Relaxed point defects in CoGe2 (Cmce)

Each is one defect in a periodic cell, named by the atoms that it adds and removes. Nearby atoms may have rearranged, and its site needn't be the most stable one. Unless it was free, the lattice is the bulk crystal's, which may come from another functional.

Ba in place of one Co atom (BaCo23Ge48), relaxed in r2SCAN:
72
Lattice="10.7929 0 0 -5.3964 8.3997 5.6073 0 16.7995 22.429" pbc="T T T"
Ba 1.934 0.006 0.005
Co 9.588 0.002 0.001
Ge 5.418 0.866 0.874
Ge 8.069 1.405 1.408
Ge 3.115 1.83 1.826
Co 1.253 2.77 2.77
Co 9.483 2.836 2.862
Ge 0.014 4.69 3.681
Ge 8.035 4.099 4.249
Ge 2.68 4.212 4.208
Ge 5.345 4.73 4.712
Co -1.246 5.574 5.601
Co 1.258 5.597 5.601
Ge 5.21 6.402 6.555
Ge 2.713 7.011 6.999
Ge 8.463 6.586 7.412
Ge 0.168 6.436 7.566
Ge 5.192 9.348 7.611
Co 1.255 8.401 8.398
Co -1.256 8.409 8.465
Ge 5.353 7.516 9.284
Ge -0.001 10.333 9.308
Ge 2.658 9.783 9.825
Ge -2.762 9.795 9.911
Ge 5.351 10.322 10.338
Co 4.085 8.402 11.216
Co 6.574 8.401 11.216
Co -1.308 11.186 11.22
Co 1.195 11.194 11.216
Ge -0.007 9.275 12.086
Ge 5.398 12.063 12.106
Ge 8.047 9.769 12.542
Ge 2.663 9.771 12.607
Ge 2.65 12.488 12.584
Ge -2.73 12.593 12.611
Ge -0.034 12.107 13.117
Co 4.085 11.227 13.968
Co 6.637 11.174 14.041
Co 1.239 14.029 13.998
Co -1.312 13.977 14.07
Ge 5.363 13.096 14.921
Ge 2.666 12.61 15.428
Ge -2.734 15.432 15.431
Ge 8.046 12.715 15.454
Ge 2.65 15.434 15.497
Ge 0.002 13.141 15.932
Ge 5.39 15.928 15.953
Co 4.089 14.016 16.819
Co 6.591 14.009 16.822
Ge -0.045 14.881 17.7
Ge 2.635 15.406 18.128
Ge 8.053 15.42 18.213
Ge 5.396 14.87 18.731
Ge -0.043 17.687 18.755
Co 4.139 16.791 19.574
Co 6.651 16.803 19.64
Ge -0.203 15.856 20.429
Ge 5.565 18.767 20.472
Ge 3.067 18.616 20.627
Ge -2.684 18.192 21.039
Ge -0.186 18.801 21.483
Co 4.152 19.631 22.436
Co 6.655 19.605 22.439
Ge -0.049 20.473 23.327
Ge -2.716 20.991 23.831
Ge 2.639 21.105 23.788
Ge 5.409 20.514 24.357
Co 4.086 22.369 25.177
Co -4.146 22.431 25.268
Ge -2.289 23.378 26.216
Ge 2.673 23.798 26.631
Ge 0.021 24.336 27.163

Ba in place of one Ge atom (BaCo24Ge47), relaxed in r2SCAN:
72
Lattice="10.7929 0 0 -5.3964 8.3997 5.6073 0 16.7995 22.429" pbc="T T T"
Ge 5.396 0.896 0.871
Ge 2.737 1.457 1.322
Ge 8.055 1.457 1.322
Co 1.322 2.993 2.886
Co 9.471 2.993 2.886
Ge 0 4.803 3.709
Ge 2.732 4.258 4.266
Ge 8.061 4.258 4.266
Ge 5.396 4.672 4.671
Co -1.255 5.624 5.616
Co 1.255 5.624 5.616
Ge 5.396 6.389 6.375
Ge 2.698 7.009 6.961
Ge 8.095 7.009 6.961
Ge 0 6.508 7.534
Ba 5.396 8.905 7.923
Co -1.275 8.417 8.395
Co 1.275 8.417 8.395
Ge 0 10.312 9.28
Ge -2.695 9.863 9.795
Ge 2.695 9.863 9.795
Ge 5.396 10.443 10.441
Co 4.119 8.458 11.215
Co 6.673 8.458 11.215
Co -1.256 11.189 11.216
Co 1.256 11.189 11.216
Ge 0 9.271 12.068
Ge 5.396 12.151 12.162
Ge 2.69 9.808 12.609
Ge 8.103 9.808 12.609
Ge -2.707 12.587 12.615
Ge 2.707 12.587 12.615
Ge 0 12.067 13.106
Co 4.143 11.215 14.045
Co 6.65 11.215 14.045
Co -1.273 13.986 13.966
Co 1.273 13.986 13.966
Ge 5.396 13.121 14.914
Ge 2.719 12.619 15.407
Ge 8.074 12.619 15.407
Ge -2.739 15.421 15.392
Ge 2.739 15.421 15.392
Ge 0 15.293 15.532
Ge 0 12.907 15.825
Ge 5.396 15.921 15.913
Co 4.141 13.989 16.811
Co 6.652 13.989 16.811
Ge 0 14.983 17.919
Ge 2.722 15.407 18.192
Ge 8.071 15.407 18.192
Ge 5.396 14.889 18.712
Ge 0 17.731 18.736
Co 4.143 16.796 19.59
Co 6.65 16.796 19.59
Ge 0 15.918 20.476
Ge 5.396 18.68 20.469
Ge -2.718 18.227 20.975
Ge 2.718 18.227 20.975
Ge 0 18.683 21.588
Co 1.332 16.746 22.248
Co 9.461 16.746 22.248
Co 4.138 19.606 22.404
Co 6.655 19.606 22.404
Ge 0 20.466 23.371
Ge -2.712 21.022 23.807
Ge 2.712 21.022 23.807
Ge 5.396 20.479 24.329
Co -4.125 22.392 25.225
Co 4.125 22.392 25.225
Ge -2.647 23.785 26.571
Ge 2.647 23.785 26.571
Ge 0 24.336 27.144
